Relaxed structures from a DFT study of interstitial H in amorphous In-Ga-Zn oxide (In:Ga:Zn = 3:2:1)

They can include metastable forms and reference structures, such as a clean host or a free molecule. Learned potentials proposed many of the starting structures, and made any amorphous part.

A periodic cell (Ga24HIn36O102Zn12, charge +1), relaxed in HSE06:
175
Lattice="12.9798 0 0 0 12.9798 0 0 0 12.9798" pbc="T T T"
O 2.339 3.288 0.004
O 1.858 6.708 0.082
O 3.609 11.211 0.15
O 4.485 4.97 0.293
Ga 10.028 1.094 0.536
In 8.074 3.301 0.53
In 8.229 7.545 0.468
O 0.491 9.217 0.583
In 4.545 2.934 0.745
In 10.934 5.053 0.67
O 8.184 1.11 0.78
O 4.255 8.576 0.841
Zn 4.027 0.006 1.095
Ga 0.916 3.734 1.098
O 8.933 5.473 1.099
O 10.164 2.864 1.207
O 12.051 6.798 1.203
O 11.13 12.799 1.214
In 9.831 10.841 1.335
In 0.224 0.428 1.503
Ga 5.718 5.749 1.526
Zn 2.845 7.463 1.577
Ga 4.582 10.168 1.663
O 9.346 8.671 1.837
O 0.771 11.44 1.843
O 0.048 2.382 2.016
O 6.75 4.127 2.034
O 2.396 0.476 2.111
O 5.4 1.482 2.116
O 5.338 11.856 2.081
In 7.069 0.159 2.306
O 1.532 4.893 2.441
O 4.255 6.327 2.608
In 0.051 9.477 2.64
O 3.967 3.473 2.745
O 6.934 6.763 2.652
O 8.363 11.528 2.667
O 11.433 4.823 2.901
O 3.165 10.421 2.94
O 11.151 10.45 2.876
In 0.048 6.247 3.045
O 1.537 7.862 2.99
In 11.283 2.774 3.127
O 5.766 9.536 3.123
In 8.229 5.204 3.229
Ga 3.172 4.997 3.325
Ga 10.117 8.105 3.415
Ga 1.752 11.879 3.45
In 3.328 1.668 3.526
Zn 6.101 2.836 3.544
O 10.35 0.922 3.768
O 11.909 7.974 3.84
O 0.141 0.099 3.877
In 5.594 7.632 3.919
O 7.437 1.315 4.145
In 7.468 10.258 4.061
In 11.296 12.066 4.114
In 4.577 11.427 4.164
O 9.325 3.656 4.279
O 9.435 6.598 4.322
O 0.898 10.445 4.357
In 2.467 9.064 4.62
O 3.001 12.777 4.599
Ga 9.088 1.81 4.723
O 9.255 9.299 4.725
O 1.845 2.45 4.855
O 6.641 4.26 4.907
Zn 10.909 5.184 4.856
O 6.417 11.825 4.903
O 4.828 1.852 5.011
O 3.914 7.625 4.967
H 9.893 9.935 5.091
Ga 0.393 1.4 5.167
O 12.021 2.631 5.237
O 3.197 4.927 5.169
O 12.942 5.59 5.183
O 6.689 8.511 5.57
Zn 12.674 7.518 5.717
O 3.895 10.294 5.753
In 6.364 0.577 6.025
In 4.955 3.688 6.15
In 1.336 4.14 6.089
Zn 8.462 7.692 6.115
O 11.11 11.316 6.053
O 1.472 8.052 6.222
Zn 3.046 1.081 6.306
In 8.236 4.054 6.403
O 9.286 2.041 6.55
In 3.348 6.62 6.622
O 0.983 0.573 6.754
O 10.43 4.75 6.762
O 11.085 7.739 6.832
O 7.837 6.039 6.891
O 6.534 2.366 7.046
O 3.283 2.893 7.173
Ga 5.819 8.709 7.227
O 4.47 0.005 7.277
In 11.227 2.827 7.319
Ga 4.259 11.14 7.312
O 7.852 12.522 7.267
In 12.532 12.17 7.42
O 8.617 9.239 7.605
Zn 1.51 9.288 7.649
O 0.321 3.093 7.741
O 4.987 5.233 7.663
O 2.049 5.441 7.685
In 10.69 9.682 7.693
Ga 10.849 6.21 7.849
O 4.089 8.203 7.774
O 5.938 10.465 7.819
Ga 9.454 0.235 7.942
O 11.245 0.767 7.959
O 12.761 10.217 8.143
Ga 7.813 10.89 8.223
Ga 6.651 5.832 8.335
O 2.74 10.696 8.273
O 7.869 3.977 8.562
O 6.523 7.708 8.611
O 9.775 11.473 8.684
Ga 0.931 1.689 8.767
Ga 7.184 2.271 8.771
In 3.115 4.036 8.906
Zn 4.311 0.88 9.053
O 12.154 5.83 9.051
Zn 0.978 6.381 9.083
O 9.615 6.619 9.185
O 8.674 1.258 9.314
O 1.563 8.193 9.341
O 0.7 12.798 9.273
O 2.645 1.917 9.534
O 10.729 3.343 9.495
In 8.221 8.214 9.667
O 10.739 8.986 9.746
Ga 2.12 11.665 9.681
O 5.863 1.637 9.805
In 3.602 8.375 9.783
O 7.824 10.276 10.064
In 9.04 4.84 10.179
O 7.128 5.79 10.201
O 1.462 4.885 10.334
In 12.825 9.498 10.254
O 3.633 12.444 10.333
O 0.204 2.11 10.534
Ga 9.774 2.104 10.512
In 12.411 4.237 10.63
Zn 10.022 10.789 10.616
O 4.096 4.2 10.652
Ga 10.739 7.248 10.77
O 1.62 10.445 10.944
O 4.725 9.602 10.987
In 12.384 0.163 11.071
O 11.864 11.189 11.1
O 4.279 6.984 11.192
O 12.452 7.728 11.319
O 8.785 3.275 11.515
In 5.772 5.028 11.502
O 10.709 5.457 11.459
Ga 4.539 11.353 11.508
In 2.251 1.704 11.608
O 9.106 7.785 11.561
O 10.59 1.019 11.707
Zn 5.976 1.205 11.668
In 2.792 5.316 11.918
Ga 7.403 10.708 11.852
O 6.184 12.115 11.858
Ga 5.266 8.199 12.312
O 6.265 3.075 12.426
O 9.125 11.048 12.408
O 1.007 0.133 12.464
O 4.109 1.222 12.514
O 6.825 9.205 12.747
O 12.676 4.248 12.812
O 6.397 6.621 12.944
Ga 0.218 7.503 12.965
In 1.53 10.914 12.956

A periodic cell (Ga24HIn36O102Zn12, charge +1), relaxed in r2SCAN:
175
Lattice="12.9798 0 0 0 12.9798 0 0 0 12.9798" pbc="T T T"
O 2.341 3.298 0.009
In 1.556 10.901 0.004
O 1.872 6.772 0.067
O 3.631 11.214 0.15
O 4.492 5.01 0.29
In 8.293 7.593 0.428
In 8.069 3.301 0.519
Ga 10.021 1.083 0.556
O 0.437 9.253 0.584
In 4.531 2.958 0.742
In 10.937 5.064 0.673
O 8.172 1.099 0.771
O 4.305 8.577 0.838
O 8.926 5.491 1.044
Zn 4.034 0.016 1.09
Ga 0.922 3.729 1.119
O 10.156 2.861 1.219
O 12.062 6.803 1.184
O 11.135 12.779 1.214
In 9.806 10.836 1.443
In 0.223 0.416 1.528
Ga 5.74 5.795 1.507
Zn 2.872 7.484 1.571
Ga 4.628 10.166 1.671
O 9.387 8.684 1.841
O 0.788 11.432 1.883
O 0.066 2.379 2.045
O 6.756 4.149 2.025
O 2.399 0.493 2.088
O 5.395 1.503 2.126
O 5.347 11.876 2.066
In 7.07 0.167 2.328
O 1.544 4.907 2.438
O 4.271 6.355 2.599
O 6.954 6.806 2.624
In 0.047 9.474 2.662
O 3.983 3.502 2.754
O 8.396 11.588 2.776
O 11.434 4.812 2.882
O 3.181 10.409 2.932
O 11.157 10.429 2.938
In 0.042 6.26 3.031
O 1.551 7.864 2.967
In 11.293 2.772 3.145
In 8.252 5.228 3.192
O 5.805 9.587 3.156
Ga 3.185 5.031 3.326
In 3.354 1.665 3.51
Zn 6.096 2.877 3.537
Ga 10.089 8.198 3.52
Ga 1.76 11.868 3.487
O 10.355 0.933 3.753
O 0.138 0.082 3.913
In 5.618 7.658 3.924
O 11.919 7.968 3.85
O 7.421 1.344 4.156
In 7.561 10.245 4.183
In 4.617 11.393 4.168
In 11.251 12.05 4.162
O 9.31 3.65 4.344
O 9.487 6.534 4.282
O 0.907 10.437 4.4
In 2.48 9.05 4.602
O 3.026 12.771 4.602
Ga 9.086 1.795 4.727
Zn 10.919 5.215 4.845
O 9.196 9.188 4.819
O 1.87 2.436 4.861
O 6.62 4.322 4.882
O 3.912 7.607 4.949
O 4.829 1.875 5.023
O 6.433 11.821 4.964
Ga 0.411 1.391 5.18
O 3.187 4.933 5.171
O 12.93 5.586 5.179
O 12.063 2.654 5.268
O 6.607 8.523 5.628
Zn 12.681 7.523 5.699
O 3.891 10.287 5.775
In 6.357 0.595 6.033
Zn 8.449 7.749 6.007
In 4.958 3.729 6.147
In 1.322 4.142 6.075
O 11.105 11.491 6.13
O 1.48 8.019 6.206
Zn 3.066 1.128 6.298
In 8.231 4.124 6.361
O 9.354 1.93 6.562
In 3.34 6.625 6.625
O 1.015 0.648 6.826
O 10.428 4.754 6.764
O 11.061 7.734 6.759
O 7.861 6.125 6.88
O 6.59 2.405 7.013
O 3.299 2.92 7.182
O 4.474 0.046 7.283
In 11.266 2.868 7.338
Ga 5.759 8.731 7.254
Ga 4.227 11.187 7.31
O 7.877 12.525 7.319
In 10.673 9.723 7.46
In 12.555 12.214 7.474
Zn 1.551 9.31 7.577
O 8.588 9.356 7.641
O 5 5.283 7.66
O 2.012 5.462 7.692
Ga 9.49 0.372 7.841
O 0.342 3.183 7.814
Ga 10.785 6.252 7.809
O 4.034 8.23 7.783
O 5.872 10.491 7.884
O 12.78 10.2 8.025
O 11.323 0.865 8.097
Ga 7.7 10.929 8.246
Ga 6.667 5.893 8.327
O 2.717 10.728 8.272
O 7.88 4.016 8.524
O 9.998 11.59 8.583
O 6.492 7.76 8.655
Ga 0.902 1.686 8.761
Ga 7.192 2.307 8.76
In 3.062 4.043 8.918
Zn 4.293 0.928 9.05
O 12.051 6.021 9.137
Zn 0.938 6.398 9.064
O 9.539 6.606 9.151
O 8.684 1.284 9.289
O 1.549 8.209 9.294
O 0.69 12.784 9.321
O 2.623 1.92 9.53
O 10.732 3.383 9.51
H 10.44 11.617 9.454
In 8.269 8.277 9.59
O 10.788 8.916 9.574
Ga 2.131 11.678 9.707
O 5.858 1.679 9.786
In 3.579 8.393 9.799
In 12.853 9.496 10.11
O 7.907 10.366 10.068
In 9.027 4.829 10.18
O 7.138 5.82 10.205
O 1.417 4.919 10.335
O 3.643 12.472 10.337
Ga 9.789 2.097 10.505
O 0.195 2.094 10.561
Ga 10.873 7.162 10.588
O 4.063 4.195 10.666
In 12.409 4.202 10.667
O 1.592 10.45 10.95
O 11.695 11.15 10.883
O 4.739 9.626 10.979
In 12.34 0.11 11.085
Zn 10.092 10.043 11.147
O 4.29 6.991 11.189
O 12.472 7.796 11.305
O 8.766 3.251 11.5
In 5.756 5.054 11.482
O 10.692 5.469 11.462
O 9.306 8.035 11.528
Ga 4.553 11.376 11.508
In 2.226 1.689 11.615
O 10.586 1.027 11.726
Zn 5.971 1.238 11.655
Ga 7.416 10.777 11.841
O 6.192 12.168 11.847
In 2.772 5.334 11.928
Ga 5.304 8.215 12.289
O 6.248 3.085 12.414
O 0.977 0.084 12.467
O 4.104 1.226 12.506
O 9.121 11.033 12.51
O 6.863 9.234 12.699
O 12.681 4.237 12.825
O 6.443 6.651 12.911
Ga 0.213 7.539 12.951

A periodic cell (Ga24HIn36O102Zn12, charge +1), relaxed in HSE06:
175
Lattice="12.9798 0 0 0 12.9798 0 0 0 12.9798" pbc="T T T"
In 1.563 10.905 0.007
O 1.853 6.755 0.063
O 3.626 11.233 0.146
O 4.485 5.003 0.275
In 8.289 7.597 0.386
In 8.052 3.301 0.502
Ga 10.022 1.107 0.558
O 0.459 9.258 0.593
In 4.541 2.963 0.748
In 10.917 5.074 0.682
O 8.177 1.119 0.784
O 4.297 8.593 0.843
O 8.914 5.504 1.041
Zn 4.031 0.021 1.107
Ga 0.913 3.739 1.133
O 10.145 2.874 1.23
O 12.055 6.806 1.165
O 11.143 12.81 1.205
In 9.795 10.85 1.442
Ga 5.726 5.795 1.505
In 0.225 0.418 1.551
Zn 2.863 7.475 1.567
Ga 4.606 10.179 1.682
O 9.378 8.688 1.802
O 0.801 11.445 1.88
O 6.75 4.138 2.012
O 2.404 0.501 2.12
O 5.403 1.508 2.125
O 0.08 2.376 2.06
O 5.338 11.873 2.092
In 7.059 0.174 2.302
O 1.522 4.905 2.47
O 4.241 6.331 2.594
O 3.936 3.481 2.736
O 6.906 6.776 2.665
In 0.04 9.493 2.655
O 8.359 11.587 2.732
O 11.453 4.808 2.864
O 11.166 10.481 2.912
In 0.028 6.287 3.003
O 1.53 7.877 2.96
O 3.179 10.408 2.951
In 11.309 2.781 3.14
In 8.219 5.215 3.191
O 5.785 9.574 3.168
Ga 3.175 5.011 3.347
In 3.368 1.661 3.537
Zn 6.123 2.853 3.55
Ga 10.055 8.174 3.477
Ga 1.782 11.866 3.484
O 10.427 0.949 3.803
O 11.889 7.991 3.812
O 0.173 0.096 3.939
In 5.583 7.654 3.942
O 7.455 1.305 4.148
In 7.544 10.253 4.13
O 9.48 6.516 4.229
In 4.613 11.365 4.197
In 11.309 12.05 4.18
O 9.328 3.638 4.339
O 0.906 10.437 4.38
In 2.455 9.032 4.617
O 3.05 12.762 4.601
Ga 9.105 1.785 4.727
Zn 10.897 5.226 4.815
O 9.14 9.168 4.75
O 6.663 4.3 4.881
O 3.862 7.562 4.936
O 4.869 1.891 5.009
O 1.949 2.4 5.007
O 6.429 11.788 4.982
O 12.892 5.641 5.146
Ga 0.446 1.377 5.229
O 3.157 4.866 5.198
O 12.175 2.727 5.276
O 6.566 8.475 5.647
Zn 12.649 7.578 5.672
O 3.863 10.263 5.787
In 6.371 0.57 6.025
In 1.195 4.187 5.998
Zn 8.429 7.773 5.994
O 11.145 11.469 6.125
In 5.021 3.694 6.189
O 1.453 8.025 6.214
Zn 3.08 1.116 6.314
In 8.265 4.125 6.351
O 9.421 1.913 6.552
In 3.386 6.569 6.632
O 11.029 7.755 6.746
O 10.459 4.755 6.756
O 1.004 0.608 6.862
O 7.941 6.124 6.88
O 6.683 2.373 6.973
O 4.503 0.009 7.247
In 11.288 2.887 7.34
Ga 5.755 8.701 7.279
Ga 4.219 11.17 7.317
O 7.912 12.524 7.325
O 3.634 2.728 7.435
O 5.08 5.348 7.533
In 10.687 9.732 7.477
In 12.537 12.198 7.51
Zn 1.556 9.295 7.601
O 8.606 9.396 7.62
O 2.009 5.408 7.657
Ga 9.523 0.382 7.849
O 0.383 3.17 7.811
Ga 10.753 6.271 7.795
O 4.043 8.18 7.81
O 5.864 10.467 7.877
O 12.783 10.191 8.049
O 11.366 0.902 8.092
Ga 7.671 10.934 8.222
Ga 6.712 5.906 8.3
O 2.721 10.72 8.294
O 7.918 4.003 8.495
O 10.109 11.621 8.576
Ga 7.221 2.301 8.738
O 6.555 7.762 8.658
Ga 0.81 1.654 8.809
Zn 4.257 1.112 8.922
In 2.914 3.977 8.941
Zn 0.924 6.387 9.035
O 12.028 6.072 9.118
O 9.524 6.604 9.156
O 8.713 1.292 9.285
O 1.55 8.193 9.316
O 0.657 12.763 9.359
O 10.74 3.398 9.514
H 10.509 11.624 9.463
O 2.522 1.913 9.596
In 8.324 8.324 9.562
O 10.771 8.92 9.567
O 5.872 1.68 9.743
Ga 2.141 11.7 9.715
In 3.568 8.39 9.812
O 7.919 10.397 10.042
In 12.852 9.509 10.117
In 9.018 4.829 10.175
O 7.11 5.751 10.181
O 1.362 4.918 10.341
O 3.645 12.514 10.317
Ga 9.802 2.109 10.506
O 0.119 2.08 10.591
O 4.019 4.265 10.611
Ga 10.885 7.156 10.565
In 12.382 4.192 10.712
O 11.689 11.143 10.903
O 4.698 9.642 10.982
O 1.574 10.478 10.956
In 12.321 0.093 11.135
O 4.282 7.012 11.205
Zn 10.099 10.033 11.175
O 12.449 7.835 11.315
O 8.785 3.264 11.503
In 5.72 5.061 11.467
O 10.693 5.473 11.455
O 9.307 8.037 11.511
Ga 4.533 11.402 11.486
Zn 5.92 1.248 11.606
O 10.567 1.022 11.727
In 2.202 1.673 11.656
Ga 7.409 10.785 11.816
O 6.18 12.165 11.839
In 2.754 5.33 11.922
Ga 5.291 8.232 12.292
O 6.235 3.096 12.395
O 0.964 0.093 12.492
O 4.087 1.246 12.527
O 9.105 11.021 12.518
O 6.864 9.226 12.648
O 12.651 4.23 12.853
O 6.433 6.656 12.921
Ga 0.208 7.555 12.946
O 2.313 3.313 12.978

A periodic cell (Ga24HIn36O102Zn12, charge -1), relaxed in r2SCAN:
175
Lattice="12.9798 0 0 0 12.9798 0 0 0 12.9798" pbc="T T T"
O 2.364 3.293 0.005
O 1.862 6.748 0.096
O 3.606 11.223 0.162
O 4.479 5.005 0.298
Ga 10.029 1.082 0.51
In 8.094 3.321 0.537
In 8.207 7.571 0.534
O 0.423 9.242 0.53
In 10.952 5.031 0.667
O 8.18 1.117 0.759
In 4.536 2.96 0.751
O 4.259 8.586 0.846
Zn 4.019 0.022 1.085
Ga 0.941 3.748 1.094
O 8.928 5.434 1.088
O 10.188 2.847 1.203
O 12.045 6.798 1.193
O 11.131 12.797 1.204
In 9.846 10.849 1.335
In 0.212 0.449 1.445
Ga 5.719 5.787 1.521
Zn 2.851 7.489 1.595
Ga 4.603 10.18 1.665
O 9.386 8.687 1.843
O 0.751 11.467 1.814
O 0.065 2.394 2.008
O 6.737 4.154 2.038
O 2.391 0.495 2.095
O 5.406 1.509 2.143
O 5.326 11.886 2.068
In 7.071 0.163 2.313
O 1.55 4.928 2.425
O 4.27 6.353 2.609
O 6.951 6.816 2.624
In 0.002 9.474 2.59
O 8.363 11.544 2.642
O 3.997 3.511 2.762
O 11.462 4.789 2.889
O 3.156 10.457 2.931
O 11.134 10.455 2.895
O 1.513 7.89 2.955
In 11.293 2.742 3.138
In 0.036 6.265 3.05
In 8.232 5.212 3.236
O 5.774 9.586 3.155
Ga 3.175 5.027 3.334
Ga 1.744 11.923 3.422
In 3.35 1.684 3.52
Zn 6.118 2.859 3.547
Ga 10.071 8.186 3.522
O 10.365 0.885 3.762
O 0.157 0.124 3.919
In 5.585 7.665 3.936
O 11.901 7.984 3.854
In 7.566 10.244 4.099
O 7.451 1.341 4.151
In 4.6 11.415 4.178
In 11.317 12.013 4.201
O 9.329 3.621 4.326
O 9.502 6.514 4.288
O 0.824 10.482 4.276
In 2.4 9.143 4.6
O 3.01 12.804 4.596
O 1.829 2.575 4.718
Ga 9.122 1.766 4.753
O 9.16 9.18 4.794
O 6.657 4.311 4.883
Zn 10.944 5.179 4.858
O 3.817 7.681 4.865
O 6.452 11.833 4.887
O 4.835 1.865 5.041
Ga 0.449 1.47 5.15
O 3.239 4.997 5.176
O 12.96 5.623 5.192
O 12.03 2.648 5.253
O 6.595 8.444 5.636
Zn 12.64 7.553 5.728
O 3.838 10.341 5.782
In 6.397 0.578 6.03
In 4.98 3.746 6.144
In 1.374 4.165 6.109
Zn 8.469 7.757 6.06
O 1.433 8.129 6.233
O 11.108 11.48 6.177
Zn 3.122 1.101 6.322
In 8.283 4.1 6.385
O 9.38 1.926 6.582
In 3.242 6.761 6.57
H 1.245 11.136 6.665
O 1.123 0.842 6.817
O 10.443 4.736 6.763
O 11.054 7.751 6.834
O 7.866 6.093 6.902
O 6.587 2.397 7.021
O 3.255 2.965 7.109
O 4.495 0.001 7.314
Ga 5.879 8.678 7.322
Ga 4.294 11.122 7.347
In 12.789 12.122 7.339
O 7.882 12.557 7.26
In 11.279 2.812 7.354
O 8.564 9.284 7.636
Zn 1.404 9.536 7.559
In 10.623 9.76 7.598
O 2.078 5.503 7.685
O 0.335 3.236 7.798
O 5.046 5.17 7.756
Ga 10.837 6.222 7.846
O 4.151 8.157 7.786
O 5.968 10.471 7.833
Ga 9.577 0.233 7.874
O 11.41 0.737 8.039
O 12.598 10.162 8.268
Ga 7.814 10.957 8.259
Ga 6.698 5.85 8.367
O 7.973 3.955 8.531
O 2.973 10.522 8.512
Ga 1.016 1.725 8.661
Ga 7.263 2.255 8.741
O 6.567 7.707 8.728
O 9.741 11.502 8.72
In 3.21 4.116 8.877
O 12.171 5.824 9.017
Zn 0.973 6.442 9.048
Zn 4.361 0.901 9.079
O 9.622 6.601 9.206
O 1.502 8.259 9.245
O 8.742 1.229 9.279
O 0.832 12.783 9.252
O 2.721 1.97 9.478
O 10.762 3.336 9.506
In 8.316 8.3 9.676
Ga 2.198 11.647 9.732
O 5.936 1.644 9.804
In 3.52 8.534 9.752
O 10.593 8.991 9.8
O 7.778 10.334 10.1
In 9.075 4.812 10.193
O 7.156 5.711 10.217
O 1.493 4.955 10.312
In 12.793 9.48 10.251
O 3.658 12.516 10.402
O 0.276 2.121 10.469
Ga 9.809 2.074 10.498
In 12.462 4.245 10.584
Zn 10.044 10.838 10.618
O 4.099 4.17 10.695
Ga 10.705 7.25 10.808
In 12.428 0.172 10.953
O 4.759 9.652 11
O 1.656 10.394 10.952
O 11.895 11.195 11.144
O 4.225 7.05 11.156
O 12.448 7.695 11.295
O 8.797 3.222 11.513
In 5.78 5.027 11.512
O 10.731 5.442 11.469
Ga 4.575 11.393 11.548
In 2.293 1.729 11.556
O 9.075 7.744 11.62
O 10.644 1.009 11.696
Zn 6.027 1.231 11.685
In 2.806 5.384 11.896
Ga 7.412 10.738 11.887
O 6.21 12.172 11.914
Ga 5.255 8.232 12.284
O 1.028 0.148 12.417
O 6.274 3.085 12.445
O 9.144 11.093 12.403
O 4.141 1.239 12.515
O 12.714 4.252 12.789
O 6.804 9.259 12.81
O 6.382 6.655 12.923
In 1.51 10.936 12.934
Ga 0.208 7.503 12.953

A periodic cell (Ga24HIn36O102Zn12, charge -1), relaxed in HSE06:
175
Lattice="12.9798 0 0 0 12.9798 0 0 0 12.9798" pbc="T T T"
O 2.356 3.304 0.004
O 1.865 6.763 0.082
O 3.6 11.237 0.173
O 4.485 5.003 0.306
Ga 10.035 1.099 0.491
In 8.098 3.326 0.529
In 8.22 7.572 0.497
O 0.426 9.258 0.544
O 8.188 1.129 0.748
In 10.957 5.036 0.665
In 4.538 2.966 0.754
O 4.26 8.607 0.861
Zn 4.013 0.034 1.101
Ga 0.931 3.749 1.097
O 8.938 5.441 1.079
O 10.183 2.853 1.196
O 12.06 6.789 1.181
O 11.132 12.815 1.181
In 9.84 10.864 1.331
In 0.208 0.452 1.445
Ga 5.724 5.781 1.542
Zn 2.85 7.486 1.597
Ga 4.591 10.195 1.688
O 9.386 8.684 1.817
O 0.759 11.485 1.812
O 0.059 2.387 2.001
O 6.757 4.149 2.046
O 2.39 0.509 2.118
O 5.411 1.516 2.125
O 5.324 11.892 2.092
In 7.065 0.179 2.281
O 1.551 4.935 2.419
O 4.26 6.347 2.612
In 12.969 9.489 2.592
O 8.335 11.552 2.601
O 6.93 6.788 2.675
O 3.99 3.505 2.762
O 11.491 4.78 2.87
O 3.156 10.477 2.948
O 11.135 10.496 2.88
In 0.039 6.273 3.038
O 1.497 7.906 2.95
In 11.289 2.74 3.126
In 8.248 5.21 3.218
O 5.767 9.584 3.169
Ga 3.172 5.021 3.338
Ga 1.741 11.941 3.427
In 3.341 1.697 3.537
Ga 10.048 8.166 3.5
Zn 6.126 2.848 3.555
O 10.374 0.88 3.775
O 11.884 7.995 3.828
O 0.159 0.129 3.94
In 5.57 7.669 3.95
O 7.455 1.313 4.14
In 7.555 10.269 4.051
In 4.591 11.422 4.198
In 11.334 12.018 4.216
O 9.341 3.619 4.272
O 9.519 6.495 4.26
O 0.822 10.491 4.261
In 2.387 9.161 4.593
O 3.013 12.813 4.598
Ga 9.118 1.78 4.73
O 1.824 2.586 4.729
O 9.095 9.154 4.742
Zn 10.961 5.166 4.841
O 6.678 4.262 4.92
O 3.791 7.696 4.851
O 6.439 11.808 4.915
O 4.838 1.861 5.037
Ga 0.446 1.484 5.161
O 12.017 2.647 5.237
O 3.24 5.008 5.181
O 0 5.631 5.176
Zn 12.631 7.558 5.702
O 6.552 8.382 5.668
O 3.816 10.348 5.787
In 6.407 0.568 6.023
In 1.395 4.172 6.117
Zn 8.431 7.76 6.06
In 5 3.725 6.165
O 1.422 8.149 6.227
O 11.14 11.436 6.169
Zn 3.124 1.093 6.332
In 8.307 4.092 6.39
In 3.191 6.793 6.545
O 9.342 1.996 6.555
H 1.243 11.16 6.668
O 1.119 0.849 6.822
O 10.464 4.741 6.755
O 11.076 7.757 6.848
O 7.885 6.07 6.908
O 6.551 2.347 7.051
O 3.261 2.969 7.113
In 11.275 2.812 7.331
In 12.792 12.119 7.338
O 7.895 12.545 7.253
O 4.49 12.964 7.323
Ga 5.868 8.644 7.35
Ga 4.292 11.109 7.354
O 8.582 9.28 7.626
Zn 1.399 9.527 7.584
In 10.638 9.754 7.613
O 2.104 5.505 7.693
O 0.33 3.229 7.771
O 5.084 5.106 7.791
Ga 10.848 6.221 7.846
O 4.148 8.108 7.812
O 5.964 10.444 7.833
Ga 9.567 0.218 7.89
O 11.38 0.736 7.957
Ga 7.816 10.938 8.243
O 12.603 10.169 8.289
Ga 6.723 5.817 8.377
O 7.977 3.942 8.529
O 2.97 10.519 8.52
Ga 1.029 1.741 8.661
Ga 7.261 2.249 8.746
O 6.595 7.678 8.734
O 9.739 11.492 8.716
In 3.256 4.127 8.869
O 12.172 5.839 9.034
Zn 4.368 0.891 9.089
Zn 0.985 6.432 9.067
O 9.628 6.589 9.203
O 8.752 1.236 9.274
O 1.512 8.256 9.274
O 0.826 12.794 9.251
O 2.728 1.981 9.489
O 10.775 3.337 9.5
In 8.336 8.299 9.662
Ga 2.189 11.651 9.73
O 5.946 1.63 9.816
In 3.522 8.514 9.765
O 10.591 8.988 9.792
O 7.778 10.323 10.085
In 9.082 4.809 10.192
O 7.161 5.671 10.23
O 1.489 4.953 10.331
In 12.786 9.498 10.265
O 3.651 12.506 10.403
O 0.279 2.122 10.462
Ga 9.818 2.084 10.489
In 12.464 4.249 10.589
Zn 10.041 10.837 10.617
O 4.1 4.204 10.697
Ga 10.715 7.24 10.794
In 12.446 0.178 10.97
O 4.726 9.65 11.014
O 1.627 10.428 10.966
O 11.887 11.215 11.127
O 4.232 7.056 11.177
O 12.434 7.73 11.309
O 8.809 3.225 11.51
In 5.778 5.039 11.529
O 10.738 5.441 11.464
In 2.288 1.751 11.558
O 9.079 7.733 11.595
Ga 4.562 11.391 11.554
O 10.656 1.019 11.68
Zn 6.016 1.237 11.694
In 2.806 5.384 11.905
Ga 7.408 10.728 11.87
O 6.202 12.153 11.916
Ga 5.248 8.237 12.301
O 1.031 0.171 12.426
O 9.136 11.073 12.403
O 4.129 1.255 12.522
O 6.277 3.099 12.455
O 12.701 4.238 12.791
O 6.813 9.24 12.777
In 1.518 10.944 12.946
O 6.386 6.654 12.952
Ga 0.214 7.523 12.956
